Relaxed structures: Fm-3m Ac(110) on P-4m2 Ga2AsP(100) [zincblende (110)]

3 cells of Ac(110) on 3 of Ga2AsP(100), with [1-1-2] along [011]; the film is strained by −1.7% and −2.2% in the plane and +1.6% along its normal. The learned potential PET-MAD placed the film on the substrate, for up to three pairs of terminations. DFT then relaxed up to 6 Å on each side of the interface, with the rest of the substrate held and the rest of the film rigid, and the same atoms of each slab alone.

The interface (Ac18As18Ga36P18), relaxed in r2SCAN+rVV10:
90
Lattice="3.9122 5.5611 0 -7.8245 5.5611 0 0 0 48" pbc="T T F"
As 0 0.17 7.352
As -3.912 5.731 7.352
As 0 5.731 7.352
Ga -5.869 4.547 8.088
Ga -1.956 4.547 8.088
Ga 1.956 4.547 8.088
Ga 0.007 1.435 9.474
Ga -3.906 6.996 9.474
Ga 0.007 6.996 9.474
P -1.951 2.784 9.621
P -5.863 8.345 9.621
P -1.951 8.345 9.621
As 0.004 0.038 11.514
As -3.908 5.599 11.514
As 0.004 5.599 11.514
Ga -1.952 4.15 11.572
Ga 1.96 4.15 11.572
Ga -1.952 9.711 11.572
Ga 0 1.439 13.499
P -1.956 2.781 13.499
P 1.956 2.781 13.499
Ga -3.912 7 13.499
Ga 0 7 13.499
P -1.956 8.342 13.499
As 0 0 15.455
Ga -1.956 4.122 15.455
Ga 1.956 4.122 15.455
As -3.912 5.561 15.455
As 0 5.561 15.455
Ga -1.956 9.683 15.455
Ga 0 1.439 17.411
P -1.956 2.781 17.411
P 1.956 2.781 17.411
Ga -3.912 7 17.411
Ga 0 7 17.411
P -1.956 8.342 17.411
As 0 0 19.367
Ga -1.956 4.122 19.367
Ga 1.956 4.122 19.367
As -3.912 5.561 19.367
As 0 5.561 19.367
Ga -1.956 9.683 19.367
Ga 0 1.439 21.324
P -1.956 2.781 21.324
P 1.956 2.781 21.324
Ga -3.912 7 21.324
Ga 0 7 21.324
P -1.956 8.342 21.324
As 0 0 23.28
Ga -1.956 4.122 23.28
Ga 1.956 4.122 23.28
As -3.912 5.561 23.28
As 0 5.561 23.28
Ga -1.956 9.683 23.28
Ga -0.016 1.44 25.23
P 1.935 2.777 25.247
Ga 0.039 7 25.227
P -1.957 8.289 25.173
P -1.948 2.808 25.257
Ga -3.949 6.998 25.257
Ga -2.022 9.716 27.007
As -0.044 0.083 27.208
Ga -1.995 4.245 27.154
As 0.1 5.533 27.203
Ga 2.093 3.997 27.284
As -3.984 5.618 27.256
Ga 0.014 7.263 28.941
P -2.057 8.348 28.939
P -2.434 3.522 29.374
P -5.483 8.354 29.412
Ga -3.695 6.687 29.527
Ac -7.028 5.511 30.076
Ac 0.192 4.373 30.428
Ga -2.053 1.642 30.76
Ac -1.369 7.831 31.731
Ac -2.903 4.473 32.498
Ac -4.909 7.792 32.61
Ac 2.313 5.994 33.426
Ac -6.254 4.948 34.809
Ac 0.152 3.234 34.998
Ac -1.149 6.811 35.159
Ac -3.087 4.074 37.072
Ac 2.13 5.927 37.072
Ac -4.391 7.781 37.072
Ac 0.172 3.148 39.013
Ac -6.348 5.002 39.013
Ac -1.132 6.855 39.013
Ac -3.087 4.084 40.894
Ac 2.13 5.938 40.894
Ac -4.391 7.792 40.894

The strained slab of Fm-3m Ac(110) alone (Ac18), relaxed in r2SCAN+rVV10:
18
Lattice="3.9122 5.5611 0 -7.8245 5.5611 0 0 0 23.04" pbc="T T F"
Ac 0.059 3.247 6.508
Ac -6.455 5.103 6.505
Ac -1.243 6.956 6.504
Ac -3.199 4.156 8.515
Ac 2.022 6.012 8.51
Ac -4.497 7.866 8.513
Ac 0.077 3.215 10.374
Ac -6.447 5.068 10.369
Ac -1.222 6.924 10.37
Ac -3.167 4.108 12.509
Ac 2.049 5.962 12.509
Ac -4.472 7.815 12.509
Ac 0.092 3.182 14.45
Ac -6.429 5.036 14.45
Ac -1.212 6.89 14.45
Ac -3.167 4.119 16.331
Ac 2.049 5.973 16.331
Ac -4.472 7.826 16.331

The interface (Ac18As18Ga36P18), relaxed in r2SCAN+rVV10:
90
Lattice="3.9122 5.5611 0 -7.8245 5.5611 0 0 0 48" pbc="T T F"
P -1.956 2.947 7.45
P 1.956 2.947 7.45
P -1.956 8.508 7.45
Ga -0.001 1.808 7.992
Ga -3.914 7.369 7.992
Ga -0.001 7.369 7.992
Ga -1.951 4.116 9.518
Ga 1.961 4.116 9.518
Ga -1.951 9.678 9.518
As -3.907 5.553 9.562
As 0.005 5.552 9.562
As -3.907 11.114 9.562
Ga 0.002 1.443 11.533
P -1.955 2.796 11.519
P 1.958 2.796 11.519
Ga -3.91 7.005 11.533
Ga 0.002 7.005 11.533
P -1.955 8.357 11.519
As 0 0 13.48
Ga -1.956 4.122 13.48
Ga 1.956 4.122 13.48
As -3.912 5.561 13.48
As 0 5.561 13.48
Ga -1.956 9.683 13.48
Ga 0 1.439 15.436
P -1.956 2.781 15.436
P 1.956 2.781 15.436
Ga -3.912 7 15.436
Ga 0 7 15.436
P -1.956 8.342 15.436
As 0 0 17.392
Ga -1.956 4.122 17.392
Ga 1.956 4.122 17.392
As -3.912 5.561 17.392
As 0 5.561 17.392
Ga -1.956 9.683 17.392
Ga 0 1.439 19.348
P -1.956 2.781 19.348
P 1.956 2.781 19.348
Ga -3.912 7 19.348
Ga 0 7 19.348
P -1.956 8.342 19.348
As 0 0 21.304
Ga -1.956 4.122 21.304
Ga 1.956 4.122 21.304
As -3.912 5.561 21.304
As 0 5.561 21.304
Ga -1.956 9.683 21.304
Ga 0 1.439 23.26
P -1.956 2.781 23.26
P 1.956 2.781 23.26
Ga -3.912 7 23.26
Ga 0 7 23.26
P -1.956 8.342 23.26
Ga 1.937 4.133 25.178
Ga -1.944 4.155 25.213
As -3.928 5.549 25.226
As 3.895 5.54 25.179
Ga -1.977 9.674 25.227
As 0.005 5.614 25.27
Ga -0.065 1.438 27.09
P -5.887 8.268 27.065
P -1.921 2.874 27.195
Ga -3.878 6.925 27.226
Ga 0.001 7.125 27.212
P -2.01 8.379 27.209
Ga 1.793 4.074 28.942
As 3.73 5.624 29.073
As -3.83 5.471 29.238
Ga -1.602 4.013 29.32
As -0.016 5.847 29.292
Ga -2.281 9.523 29.31
Ac -5.893 7.018 30.734
Ac -3.865 2.912 31.034
Ac 1.99 5.264 31.676
Ac -2.255 6.037 32.238
Ac -0.695 2.818 33.2
Ac -2.986 9.671 33.186
Ac -5.324 7.362 34.903
Ac -3.836 3.724 35.117
Ac 1.102 5.57 35.181
Ac -0.739 2.799 37.132
Ac -2.043 6.506 37.132
Ac -3.347 10.214 37.132
Ac -4 3.727 39.073
Ac 1.216 5.581 39.073
Ac -5.304 7.435 39.073
Ac -0.739 2.81 40.954
Ac -2.043 6.517 40.954
Ac -3.347 10.225 40.954
